Relaxed crystal structures

CaEuP2 (P-62m), relaxed in r2SCAN+rVV10:
{"group": "P-62m", "cell": {"a": 7.676, "c": 5.814}, "sites": [["Ca", "3f", 0.357, 0, 0], ["Eu", "3g", 0.6932, 0, 0.5], ["P", "2e", 0, 0, 0.1931], ["P", "4h", "1/3", "2/3", 0.2974]]}

Eu2Pd6P3 (P-62m), relaxed in r2SCAN+rVV10:
{"group": "P-62m", "cell": {"a": 7.265, "c": 4.195}, "sites": [["Eu", "2c", "1/3", "2/3", 0], ["Pd", "3f", 0.2126, 0, 0], ["Pd", "3g", 0.6953, 0, 0.5], ["P", "3g", 0.3651, 0, 0.5]]}

Na2EuPt3P3 (P-62m), relaxed in r2SCAN+rVV10:
{"group": "P-62m", "cell": {"a": 6.883, "c": 4.35}, "sites": [["Eu", "1a", 0, 0, 0], ["Na", "2c", "1/3", "2/3", 0], ["Pt", "3g", 0.3401, 0, 0.5], ["P", "3g", 0.6708, 0, 0.5]]}

Eu3Ge5 (P-62m), relaxed in r2SCAN+rVV10:
{"group": "P-62m", "cell": {"a": 7.115, "c": 4.365}, "sites": [["Eu", "3f", 0.6549, 0, 0], ["Ge", "2d", "1/3", "2/3", 0.5], ["Ge", "3g", 0.2948, 0, 0.5]]}

EuPd3Si2 (P6/mmm), relaxed in PBE:
{"group": "P6/mmm", "cell": {"a": 5.714, "c": 3.768}, "sites": [["Eu", "1a", 0, 0, 0], ["Pd", "3g", 0.5, 0, 0.5], ["Si", "2c", "1/3", "2/3", 0]]}

EuPt3In2 (P6/mmm), relaxed in PBE:
{"group": "P6/mmm", "cell": {"a": 5.79, "c": 4.367}, "sites": [["Eu", "1a", 0, 0, 0], ["Pt", "3g", 0.5, 0, 0.5], ["In", "2c", "1/3", "2/3", 0]]}

Ca2EuPt3P3 (P-62m), relaxed in r2SCAN+rVV10:
{"group": "P-62m", "cell": {"a": 7.033, "c": 4.182}, "sites": [["Eu", "1a", 0, 0, 0], ["Ca", "2c", "1/3", "2/3", 0], ["Pt", "3g", 0.3327, 0, 0.5], ["P", "3g", 0.6639, 0, 0.5]]}

Ca2EuNi3Si3 (P-62m), relaxed in PBE:
{"group": "P-62m", "cell": {"a": 6.849, "c": 4.346}, "sites": [["Eu", "1a", 0, 0, 0], ["Ca", "2c", "1/3", "2/3", 0], ["Ni", "3g", 0.3316, 0, 0.5], ["Si", "3g", 0.663, 0, 0.5]]}

Eu3Pt3Si2P (P-62m), relaxed in r2SCAN+rVV10:
{"group": "P-62m", "cell": {"a": 7.213, "c": 4.189}, "sites": [["Eu", "3f", 0.6798, 0, 0], ["Pt", "3g", 0.3418, 0, 0.5], ["Si", "2d", "1/3", "2/3", 0.5], ["P", "1b", 0, 0, 0.5]]}

EuCdSn (P-62m), relaxed in r2SCAN+rVV10:
{"group": "P-62m", "cell": {"a": 7.699, "c": 4.756}, "sites": [["Eu", "3f", 0.5752, 0, 0], ["Cd", "3g", 0.2489, 0, 0.5], ["Sn", "2d", "1/3", "2/3", 0.5], ["Sn", "1a", 0, 0, 0]]}

Ca2EuPt3P3 (P-62m), relaxed in PBE:
{"group": "P-62m", "cell": {"a": 7.092, "c": 4.227}, "sites": [["Eu", "1a", 0, 0, 0], ["Ca", "2c", "1/3", "2/3", 0], ["Pt", "3g", 0.3337, 0, 0.5], ["P", "3g", 0.665, 0, 0.5]]}
